Crystal record: NaK2Br3 (I4/mmm)

This crystal was built from NaAg2Cl3 (I4/mmm; itself a constructed crystal) by replacing Ag by K, then replacing Cl by Br.

How was it computed?
Structure relaxed by r2SCAN in our DFT code. Also run on that structure: the hybrid HSE06 (VASP). Relaxed separately: PBEsol (our DFT code) and the machine-learned potential PET-MAD-S 1.6.

Computing times, on virtual CPUs of a shared AMD EPYC server
Method | k-points | One run
r2SCAN (our DFT code) | 6×6×6 | 27 s on 1 CPU
PBEsol (our DFT code) | 6×6×6 | 20 s on 1 CPU
SCAN (GPAW) | 6×6×6 | not given
TM (VASP) | 6×6×6 | not given
DD-r2SCANH (our DFT code) | 3×3×3 | 41 s on 1 CPU
HSE06 (VASP) | 4×4×4 | not given
HSE06+BSE (VASP) | 5×5×5 | not given
PET-MAD-S 1.6 | n/a | under 1 s on 1 CPU
One run is the wall time to compute the 6-atom cell from scratch, at fixed geometry with those k-points, plus any analysis of its bands, orbitals and charges, which differs between methods. One run of DD-r2SCANH (our DFT code) leaves out the run for its permittivity. Semilocal runs correct the energies, forces and stresses of HSE06 (VASP) for a coarse k-mesh, and a single run's time leaves them out. The time of a method with +BSE in its name includes its semilocal bands and screening, but not the run whose gap it borrows.

The formation energy's elemental references include the Br2 molecule. The HSE06 k-mesh is coarse, which can put its gap about 0.05 eV off.

Where are the atoms?
Tetragonal, I4/mmm (No. 139), with a = 4.561 Å, c = 19.106 Å
Na 2a (0, 0, 0)
Br 2b (0, 0, 1/2), 4e (0, 0, 0.1590)
K 4e (0, 0, 0.3335)

K has 6 Br at 3.18 to 3.33 Å; Na has 6 Br at 3.04 to 3.22 Å.

What does the calculation predict?
Property | Method and value
Band gap (eV) | r2SCAN gives 4.87, HSE06 gives 5.37, PBEsol gives 4.10
Formation energy (eV/atom) | r2SCAN gives −1.989, PBEsol gives −1.771, PET-MAD-S 1.6 gives −2.005
Volume per atom (Å³) | r2SCAN gives 33.12, PBEsol gives 32.34, PET-MAD-S 1.6 gives 32.93
Mean static permittivity | PBEsol gives 9.9
Bulk modulus (GPa) | PBEsol gives 17, PET-MAD-S 1.6 gives 17
Harmonic-mean electron mass (m_e) | r2SCAN gives 0.377, HSE06 gives 0.371, PBEsol gives 0.358

In r2SCAN the gap is direct; the valence edge is mainly Br p; the conduction edge is mainly K s, Na s and Br s. The hybrid DD-r2SCANH in our DFT code disagrees on the band gap, giving 7.37 eV. Local-orbital LDA in the program SIESTA disagrees on the volume per atom, giving 29.77 Å³. Excitons were added by the Bethe-Salpeter equation (HSE06+BSE, in VASP), on PBEsol bands moved rigidly to the gap of HSE06. In tests, such excitons' binding energies lay up to 35% above those of published calculations. The ions are held still. In a polar crystal their screening weakens the real binding, at times severalfold if it is well under 1 eV. The equation's k-mesh and limited bands can put its refractive index 5% off, or 10% near the absorption edge. HSE06's gap is often 1 to 3 eV too narrow in a wide-gap crystal, and about 1 eV in a thin film, which puts the excitons too low by as much, and an index up to 15% too high. In HSE06+BSE, the lowest direct exciton's binding energy is 0.87 eV, the lowest bright exciton's energy is 4.50 eV and the mean refractive index at 589 nm is 1.83. The binding energy counts from the smallest direct gap, and that exciton is bright.

What is known of its stability?
At 0 K, r2SCAN finds no imaginary vibration at the zone centre.